Relaxed structures: I4/mmm SnF4(001) on P31c Ge3N4(10-10)

6 cells of SnF4(001) on 2 of Ge3N4(10-10), with [100] along [1-210]; the film is strained by +1.0% and −2.6% in the plane and +0.5% along its normal. The learned potential PET-MAD placed the film on the substrate, for up to three pairs of terminations. DFT then relaxed up to 6 Å on each side of the interface, with the rest of the substrate held and the rest of the film rigid, and the same atoms of each slab alone.

The interface (120 F, 72 Ge, 96 N and 30 Sn atoms), relaxed in r2SCAN+rVV10:
318
Lattice="0 8.2073 0 -11.8711 0 0 0 0 56" pbc="T T F"
Ge -6.013 0.799 7.303
Ge -0.078 0.799 7.303
N -10.157 1.063 7.449
N -4.222 1.063 7.449
N -9.619 4.078 7.658
N -3.684 4.078 7.658
N -7.36 1.734 7.934
N -1.425 1.734 7.934
N -11.764 7.285 7.885
N -5.828 7.285 7.885
Ge -9.124 2.467 7.998
Ge -3.189 2.467 7.998
N -8.726 6.63 8.275
N -2.79 6.63 8.275
Ge -10.057 7.738 8.545
Ge -4.122 7.738 8.545
Ge -9.059 4.948 9.121
Ge -3.124 4.948 9.121
Ge -7.123 6.827 9.107
Ge -1.187 6.827 9.107
Ge -7.186 1.698 9.846
Ge -1.251 1.698 9.846
N -7.273 5.161 9.833
N -1.338 5.161 9.833
N -8.803 2.528 9.948
N -2.868 2.528 9.948
N -10.173 0.004 10.32
N -4.238 0.004 10.32
N -11.663 2.604 10.355
N -5.728 2.604 10.355
N -7.145 8.18 10.354
N -1.21 8.18 10.354
N -10.307 5.278 10.497
N -4.372 5.278 10.497
Ge -5.962 4.372 10.834
Ge -0.026 4.372 10.834
Ge -10.144 1.727 10.9
Ge -4.208 1.727 10.9
Ge -10.12 6.816 11.482
Ge -4.184 6.816 11.482
Ge -7.14 7.851 12.126
Ge -1.205 7.851 12.126
N -11.611 6.886 12.544
N -5.676 6.886 12.544
N -8.644 6.915 12.56
N -2.708 6.915 12.56
N -10.255 1.777 12.73
N -4.32 1.777 12.73
N -6.308 4.104 12.658
N -0.373 4.104 12.658
N -7.288 1.226 13.048
N -1.352 1.226 13.048
Ge -5.936 2.436 13.338
Ge -0.001 2.436 13.338
Ge -5.936 5.526 13.762
Ge -0.001 5.526 13.762
Ge -8.904 1.423 13.923
Ge -2.968 1.423 13.923
Ge -8.904 6.54 14.347
Ge -2.968 6.54 14.347
N -10.255 5.329 14.637
N -4.32 5.329 14.637
N -9.276 0 15.027
N -3.34 0 15.027
N -7.288 5.88 14.955
N -1.352 5.88 14.955
N -11.611 2.811 15.124
N -8.644 2.782 15.141
N -5.676 2.811 15.124
N -2.708 2.782 15.141
Ge -10.109 3.767 15.595
Ge -4.173 3.767 15.595
Ge -7.141 2.712 16.204
Ge -1.206 2.712 16.204
Ge -8.904 0.245 16.811
Ge -2.968 0.245 16.811
Ge -7.141 5.831 16.787
Ge -1.206 5.831 16.787
N -7.288 1.101 17.078
N -1.352 1.101 17.078
N -10.104 4.104 17.396
N -7.136 4.104 17.396
N -4.168 4.104 17.396
N -1.201 4.104 17.396
N -11.611 6.717 17.413
N -8.644 6.717 17.38
N -5.676 6.717 17.413
N -2.708 6.717 17.38
N -10.255 1.101 17.714
N -4.32 1.101 17.714
Ge -5.936 0.245 17.981
Ge -0.001 0.245 17.981
Ge -10.109 5.831 18.005
Ge -4.173 5.831 18.005
Ge -10.109 2.712 18.588
Ge -4.173 2.712 18.588
Ge -7.141 3.767 19.197
Ge -1.206 3.767 19.197
N -11.611 2.782 19.651
N -8.644 2.811 19.668
N -5.676 2.782 19.651
N -2.708 2.811 19.668
N -6.308 0 19.765
N -0.373 0 19.765
N -10.255 5.88 19.837
N -4.32 5.88 19.837
N -7.288 5.329 20.155
N -1.352 5.329 20.155
Ge -5.936 6.54 20.445
Ge -0.001 6.54 20.445
Ge -5.936 1.423 20.87
Ge -0.001 1.423 20.87
Ge -8.904 5.526 21.03
Ge -2.968 5.526 21.03
Ge -8.904 2.436 21.455
Ge -2.968 2.436 21.455
N -10.255 1.226 21.745
N -4.32 1.226 21.745
N -7.288 1.777 22.063
N -1.352 1.777 22.063
N -9.276 4.104 22.135
N -3.34 4.104 22.135
N -11.611 6.915 22.232
N -8.644 6.886 22.249
N -5.676 6.915 22.232
N -2.708 6.886 22.249
Ge -10.109 7.857 22.687
Ge -4.173 7.855 22.683
Ge -7.152 6.817 23.304
Ge -1.218 6.816 23.305
Ge -7.162 1.735 23.906
Ge -1.224 1.73 23.908
Ge -8.925 4.36 23.948
Ge -2.989 4.357 23.945
N -1.391 5.249 24.236
N -7.332 5.255 24.241
N -8.693 2.601 24.429
N -2.754 2.599 24.414
N -10.098 8.182 24.468
N -7.2 8.203 24.478
N -4.163 8.173 24.46
N -1.265 8.2 24.479
N -11.762 2.534 24.882
N -5.82 2.543 24.853
N -4.276 5.174 24.938
Ge -10.127 1.704 25.034
Ge -4.184 1.696 25.016
N -10.21 5.174 24.95
Ge -6.052 4.884 25.541
Ge -0.123 4.889 25.547
Ge -10.093 6.827 25.747
Ge -4.149 6.819 25.747
Ge -7.134 7.718 26.274
Ge -1.221 7.722 26.283
N -11.75 6.567 26.456
N -5.808 6.558 26.46
N -10.287 1.741 26.896
N -4.348 1.721 26.853
Ge -6.075 2.39 26.852
Ge -0.178 2.383 26.882
N -6.716 4.037 27.009
N -0.8 4.041 27.007
N -8.818 7.293 26.959
N -2.886 7.275 26.959
N -7.218 1.067 27.278
N -1.328 1.07 27.27
Ge -8.982 0.795 27.658
Ge -3.091 0.769 27.711
F -3.943 4.684 29.345
F -3.469 0.79 29.382
F -9.163 0.818 29.451
F -8.365 5.002 29.499
F -11.661 4.897 29.713
F -0.057 0.934 29.772
F -6.65 1.049 30.165
F -6.062 4.855 30.995
F -3.949 6.804 31.136
Sn -4.022 4.842 31.243
F -8.01 7.074 31.219
Sn -8.132 0.895 31.347
F -8.243 2.924 31.25
F -3.997 2.872 31.343
F -2 4.854 31.32
Sn -8.005 4.99 31.345
F -0.105 7.015 31.479
F -2.205 0.817 31.592
F -0.012 2.9 31.575
Sn -0.057 4.958 31.579
F -10.056 0.804 31.74
Sn -0.263 0.857 31.66
F -9.94 5.072 31.749
Sn -4.426 0.737 31.94
F -4.128 4.944 33.149
F -7.711 0.871 33.19
F -7.713 4.99 33.211
F -0.068 0.836 33.54
F -5.913 2.848 33.482
F -9.82 2.914 33.494
F -1.924 2.956 33.491
F -0.059 4.986 33.468
F -9.811 7.031 33.496
F -1.956 6.963 33.489
F -5.883 7.078 33.479
F -3.806 0.869 33.796
F -9.848 0.857 35.383
F -5.891 0.857 35.383
F -1.934 0.857 35.383
F -11.826 2.911 35.384
Sn -9.848 2.909 35.383
F -7.869 2.911 35.384
Sn -5.891 2.909 35.383
F -3.912 2.911 35.384
Sn -1.933 2.909 35.383
F -9.848 4.96 35.383
F -5.891 4.96 35.383
F -1.934 4.96 35.383
F -11.826 7.015 35.384
Sn -9.848 7.012 35.383
F -7.869 7.015 35.384
Sn -5.891 7.012 35.383
F -3.912 7.015 35.384
Sn -1.933 7.012 35.383
F -11.826 0.857 37.301
F -7.869 0.857 37.301
F -3.912 0.857 37.301
F -9.848 2.909 37.286
F -5.891 2.909 37.286
F -1.934 2.909 37.286
F -11.826 4.96 37.301
F -7.869 4.96 37.301
F -3.912 4.96 37.301
F -9.848 7.012 37.286
F -5.891 7.012 37.286
F -1.934 7.012 37.286
Sn -11.826 0.857 39.204
F -9.848 0.859 39.204
Sn -7.869 0.857 39.204
F -5.891 0.859 39.204
Sn -3.912 0.857 39.204
F -1.934 0.859 39.204
F -11.827 2.909 39.204
F -7.87 2.909 39.204
F -3.913 2.909 39.204
Sn -11.826 4.96 39.204
F -9.848 4.963 39.204
Sn -7.869 4.96 39.204
F -5.891 4.963 39.204
Sn -3.912 4.96 39.204
F -1.934 4.963 39.204
F -11.827 7.012 39.204
F -7.87 7.012 39.204
F -3.913 7.012 39.204
F -11.827 0.857 41.107
F -7.87 0.857 41.107
F -3.913 0.857 41.107
F -9.848 2.909 41.122
F -5.891 2.909 41.122
F -1.934 2.909 41.122
F -11.827 4.96 41.107
F -7.87 4.96 41.107
F -3.913 4.96 41.107
F -9.848 7.012 41.122
F -5.891 7.012 41.122
F -1.934 7.012 41.122
F -9.848 0.857 43.025
F -5.891 0.857 43.025
F -1.934 0.857 43.025
F -11.826 2.911 43.025
Sn -9.848 2.909 43.025
F -7.869 2.911 43.025
Sn -5.891 2.909 43.025
F -3.912 2.911 43.025
Sn -1.933 2.909 43.025
F -9.848 4.96 43.025
F -5.891 4.96 43.025
F -1.934 4.96 43.025
F -11.826 7.015 43.025
Sn -9.848 7.012 43.025
F -7.869 7.015 43.025
Sn -5.891 7.012 43.025
F -3.912 7.015 43.025
Sn -1.933 7.012 43.025
F -9.848 2.91 44.918
F -5.891 2.91 44.918
F -1.934 2.91 44.918
F -9.848 7.014 44.918
F -5.891 7.014 44.918
F -1.934 7.014 44.918
F -11.831 0.859 45.048
F -7.874 0.859 45.048
F -3.917 0.859 45.048
F -11.831 4.963 45.048
F -7.874 4.963 45.048
F -3.917 4.963 45.048
Sn -11.829 0.85 46.942
F -9.852 0.858 46.947
Sn -7.872 0.85 46.942
F -5.895 0.858 46.947
Sn -3.915 0.85 46.942
F -1.938 0.858 46.947
Sn -11.829 4.954 46.942
F -9.852 4.961 46.947
Sn -7.872 4.954 46.942
F -5.895 4.961 46.947
Sn -3.915 4.954 46.942
F -1.938 4.961 46.947
F -11.825 2.904 46.968
F -7.868 2.904 46.968
F -3.91 2.904 46.968
F -11.825 7.008 46.968
F -7.868 7.008 46.968
F -3.91 7.008 46.968
F -11.837 0.854 48.821
F -7.88 0.854 48.821
F -3.923 0.854 48.821
F -11.837 4.957 48.821
F -7.88 4.957 48.821
F -3.923 4.957 48.821

The strained slab of I4/mmm SnF4(001) alone (120 F and 30 Sn atoms), relaxed in r2SCAN+rVV10:
150
Lattice="0 8.2073 0 -11.8711 0 0 0 0 33.6" pbc="T T F"
F -0.092 0.801 7.247
F -8.012 0.877 7.21
F -4.013 0.9 7.225
F -8.002 4.943 7.21
F -4.022 4.923 7.226
F -0.091 5.022 7.244
F -6.018 0.606 9.036
F -6.018 5.217 9.048
F -8.174 7.014 9.043
F -3.899 7.015 9.049
Sn -7.991 0.857 9.082
Sn -4.045 0.856 9.097
F -2.062 0.934 9.127
Sn -0.078 0.863 9.119
F -9.97 1.035 9.091
F -7.812 2.91 9.06
F -4.18 2.911 9.086
F -0.123 2.912 9.06
F -9.969 4.787 9.083
F -2.063 4.889 9.12
Sn -7.99 4.963 9.082
Sn -4.046 4.965 9.098
Sn -0.078 4.96 9.116
F -0.036 7.015 9.118
F -7.974 0.858 10.972
F -4.069 0.861 10.987
F -0.069 0.863 11.01
F -7.98 4.965 10.973
F -4.064 4.967 10.989
F -0.07 4.965 11.007
F -9.96 2.914 11.113
F -6.017 2.915 11.111
F -2.069 2.914 11.112
F -9.971 7.019 11.111
F -6.019 7.018 11.113
F -2.053 7.017 11.111
F -9.972 0.863 13.003
F -6.015 0.863 13.003
F -2.058 0.863 13.003
Sn -9.971 2.915 13.002
F -7.993 2.917 13.003
Sn -6.014 2.915 13.002
F -4.036 2.917 13.003
Sn -2.057 2.915 13.002
F -0.079 2.917 13.003
F -9.972 4.967 13.003
F -6.015 4.967 13.003
F -2.058 4.967 13.003
Sn -9.971 7.019 13.002
F -7.993 7.021 13.003
Sn -6.014 7.019 13.002
F -4.036 7.021 13.003
Sn -2.057 7.019 13.002
F -0.079 7.021 13.003
F -7.993 0.863 14.92
F -4.036 0.863 14.92
F -0.079 0.863 14.92
F -9.972 2.915 14.905
F -6.015 2.915 14.905
F -2.058 2.915 14.905
F -7.993 4.967 14.92
F -4.036 4.967 14.92
F -0.079 4.967 14.92
F -9.972 7.019 14.905
F -6.015 7.019 14.905
F -2.058 7.019 14.905
F -9.971 0.866 16.824
Sn -7.992 0.863 16.823
F -6.014 0.866 16.824
Sn -4.035 0.863 16.823
F -2.057 0.866 16.824
Sn -0.078 0.863 16.823
F -7.993 2.915 16.824
F -4.036 2.915 16.824
F -0.079 2.915 16.824
F -9.971 4.969 16.824
Sn -7.992 4.967 16.823
F -6.014 4.969 16.824
Sn -4.035 4.967 16.823
F -2.057 4.969 16.824
Sn -0.078 4.967 16.823
F -7.993 7.019 16.824
F -4.036 7.019 16.824
F -0.079 7.019 16.824
F -7.993 0.863 18.726
F -4.036 0.863 18.726
F -0.079 0.863 18.726
F -9.971 2.915 18.741
F -6.014 2.915 18.741
F -2.057 2.915 18.741
F -7.993 4.967 18.726
F -4.036 4.967 18.726
F -0.079 4.967 18.726
F -9.971 7.019 18.741
F -6.014 7.019 18.741
F -2.057 7.019 18.741
F -9.972 0.863 20.644
F -6.015 0.863 20.644
F -2.058 0.863 20.644
Sn -9.971 2.915 20.644
F -7.993 2.917 20.645
Sn -6.014 2.915 20.644
F -4.036 2.917 20.645
Sn -2.057 2.915 20.644
F -0.079 2.917 20.645
F -9.972 4.967 20.644
F -6.015 4.967 20.644
F -2.058 4.967 20.644
Sn -9.971 7.019 20.644
F -7.993 7.021 20.645
Sn -6.014 7.019 20.644
F -4.036 7.021 20.645
Sn -2.057 7.019 20.644
F -0.079 7.021 20.645
F -9.971 2.917 22.537
F -6.014 2.917 22.537
F -2.057 2.917 22.537
F -9.971 7.02 22.537
F -6.014 7.02 22.537
F -2.057 7.02 22.537
F -7.997 0.866 22.668
F -4.04 0.866 22.668
F -0.083 0.866 22.668
F -7.997 4.969 22.668
F -4.04 4.969 22.668
F -0.083 4.969 22.668
F -9.975 0.864 24.566
Sn -7.996 0.857 24.561
F -6.018 0.864 24.566
Sn -4.039 0.857 24.561
F -2.061 0.864 24.566
Sn -0.082 0.857 24.561
F -7.991 2.91 24.587
F -4.034 2.91 24.587
F -0.077 2.91 24.587
F -9.975 4.968 24.566
Sn -7.996 4.96 24.561
F -6.018 4.968 24.566
Sn -4.039 4.96 24.561
F -2.061 4.968 24.566
Sn -0.082 4.96 24.561
F -7.991 7.014 24.587
F -4.034 7.014 24.587
F -0.077 7.014 24.587
F -8.004 0.86 26.44
F -4.046 0.86 26.44
F -0.089 0.86 26.44
F -8.004 4.963 26.44
F -4.046 4.963 26.44
F -0.089 4.963 26.44
